Relaxed structures: Fm-3m Au(110) on Pm-3m CsCl(110)

2 cells of Au(110) on 1 of CsCl(110), with [001] along [001]; the film is strained by −0.5% and −0.5% in the plane and +0.8% along its normal. The learned potential PET-MAD placed the film on the substrate, for up to three pairs of terminations. DFT then relaxed up to 6 Å on each side of the interface, with the rest of the substrate held and the rest of the film rigid, and the same atoms of each slab alone.

The interface (16 Au, 7 Cl and 7 Cs atoms), relaxed in r2SCAN+rVV10:
30
Lattice="4.0925 0 0 0 5.7877 0 0 0 44.8" pbc="T T F"
Cs 0.004 -0.001 7.278
Cl 2.047 2.89 7.298
Cl 2.044 0.001 10.144
Cs 0.008 2.9 10.166
Cs 0 0 13.077
Cl 2.046 2.894 13.077
Cl 2.046 0 15.971
Cs 0 2.894 15.971
Cs 0 0 18.864
Cl 2.046 2.894 18.864
Cs 0.005 2.889 21.777
Cl 2.037 5.782 21.77
Cl 2.044 2.874 24.648
Cs 0.01 5.773 24.681
Au 2.052 2.822 27.319
Au 2.052 5.71 27.539
Au 0.002 1.384 28.718
Au 0.004 4.242 28.732
Au 2.044 2.794 30.22
Au 2.048 5.689 30.361
Au 0 1.359 31.739
Au 4.09 4.221 31.739
Au 2.045 2.784 33.231
Au 2.045 5.678 33.231
Au 4.089 1.337 34.66
Au 4.089 4.231 34.66
Au 2.044 2.781 36.244
Au 2.044 5.675 36.244
Au 0.001 1.333 37.522
Au 0.001 4.227 37.522

The slab of Pm-3m CsCl(110) alone (7 Cl and 7 Cs atoms), relaxed in r2SCAN+rVV10:
14
Lattice="4.0925 0 0 0 5.7877 0 0 0 30.72" pbc="T T F"
Cs 0.004 -0.001 6.66
Cl 2.047 2.89 6.68
Cl 2.044 0.001 9.526
Cs 0.008 2.9 9.548
Cs 0 0 12.459
Cl 2.046 2.894 12.459
Cl 2.046 0 15.352
Cs 0 2.894 15.352
Cs 0 0 18.246
Cl 2.046 2.894 18.246
Cs 0.007 2.888 21.165
Cl 2.05 5.778 21.176
Cl 2.047 2.888 24.029
Cs 0.004 5.78 24.06

The strained slab of Fm-3m Au(110) alone (16 Au atoms), relaxed in r2SCAN+rVV10:
16
Lattice="4.0925 0 0 0 5.7877 0 0 0 24" pbc="T T F"
Au 2.05 2.794 6.961
Au 2.05 5.687 6.96
Au 0.003 1.345 8.239
Au 0.002 4.24 8.242
Au 2.046 2.786 9.822
Au 2.046 5.681 9.824
Au 4.092 1.339 11.249
Au 4.092 4.232 11.249
Au 2.045 2.784 12.749
Au 2.045 5.678 12.749
Au 4.089 1.337 14.177
Au 4.089 4.231 14.177
Au 2.044 2.781 15.761
Au 2.044 5.675 15.761
Au 0.001 1.333 17.04
Au 0.001 4.227 17.04
